Relaxed surfaces of RuIr2 (Immm)

Miller indices refer to the conventional cell with roughly a = 2.7 Å, b = 3.8 Å, c = 8.1 Å. A slab's termination, or an adsorbate's site, needn't be the most stable one. Unless it was free, the lattice is the bulk crystal's, which may come from another functional.

A (013) slab (14 Ir and 7 Ru atoms), relaxed in r2SCAN:
21
Lattice="2.7007 0 0 1.3503 7.024 0 0 0 27.6875" pbc="T T F"
Ir 2.702 1.564 7.284
Ir 1.351 3.9 7.263
Ru 2.701 6.237 7.305
Ir 2.7 0.008 9.409
Ru 1.35 2.334 9.443
Ir 2.701 4.665 9.427
Ir 1.351 0.769 11.641
Ir 2.7 3.124 11.624
Ru 1.351 5.457 11.62
Ru 2.701 1.554 13.844
Ir 2.7 6.243 13.832
Ir 1.351 3.889 13.856
Ir 1.35 2.339 16.047
Ru 2.7 4.675 16.067
Ir 1.351 7.008 16.064
Ru 1.35 0.774 18.244
Ir 2.701 3.1 18.279
Ir 1.35 5.467 18.26
Ir 2.7 1.544 20.404
Ru 1.35 3.895 20.383
Ir 2.7 6.232 20.424

A (110) slab (14 Ir and 7 Ru atoms), relaxed in r2SCAN:
21
Lattice="4.6803 0 0 -2.3402 4.0571 0 0 0 27.6542" pbc="T T F"
Ru 4.67 0 7.288
Ir 2.347 1.34 7.266
Ir 0.007 2.717 7.266
Ru 3.129 0 9.404
Ir 0.778 1.337 9.417
Ir -1.562 2.72 9.417
Ru 1.555 0 11.622
Ir 3.904 1.339 11.613
Ir 1.564 2.718 11.613
Ru 0.005 0 13.827
Ir 2.345 1.341 13.827
Ir 0.005 2.716 13.827
Ru 3.136 0 16.032
Ir 0.787 1.339 16.042
Ir -1.553 2.718 16.042
Ir -0.767 1.337 18.237
Ir 1.573 2.72 18.237
Ru 1.562 0 18.25
Ru 0.02 0 20.367
Ir 2.344 1.34 20.388
Ir 0.003 2.717 20.388

A (015) slab (20 Ir and 10 Ru atoms), relaxed in r2SCAN with the first 12 atoms held:
30
Lattice="2.7007 0 0 1.3503 10.3819 0 0 0 28.8713" pbc="T T F"
Ru 1.35 0.174 11.691
Ir 1.35 8.273 12.178
Ir 2.701 5.975 12.698
Ru 1.35 3.692 13.185
Ir 2.701 1.409 13.672
Ir 2.701 9.494 14.192
Ru 1.35 7.211 14.679
Ir 2.701 4.928 15.166
Ir 1.35 2.631 15.686
Ru 2.701 0.348 16.173
Ir 2.701 8.447 16.66
Ir 1.35 6.149 17.18
Ru 1.351 10.289 7.35
Ir 2.701 8.103 7.781
Ir 1.351 5.831 8.273
Ru 2.701 3.548 8.783
Ir 1.351 1.29 9.107
Ir 1.351 9.326 9.724
Ru 2.701 7.032 10.238
Ir 1.351 4.752 10.671
Ir 2.701 2.443 11.198
Ru 2.7 3.88 17.661
Ir 1.35 1.597 18.156
Ir 1.35 9.675 18.649
Ru 2.701 7.387 19.134
Ir 1.35 5.07 19.689
Ir 2.7 2.78 20.105
Ru 1.349 0.511 20.558
Ir 1.349 8.634 21.069
Ir 2.7 6.435 21.521

A (001) slab (8 Ir and 4 Ru atoms), relaxed in r2SCAN:
12
Lattice="2.7007 0 0 0 3.8225 0 0 0 29.2717" pbc="T T F"
Ir 0 0 7.32
Ru 1.35 1.911 8.534
Ir 0 0 9.893
Ir 1.35 1.911 11.281
Ru 0 0 12.586
Ir 1.35 1.911 13.934
Ir 0 0 15.337
Ru 1.35 1.911 16.686
Ir 0 0 17.99
Ir 1.35 1.911 19.379
Ru 0 0 20.738
Ir 1.35 1.911 21.951
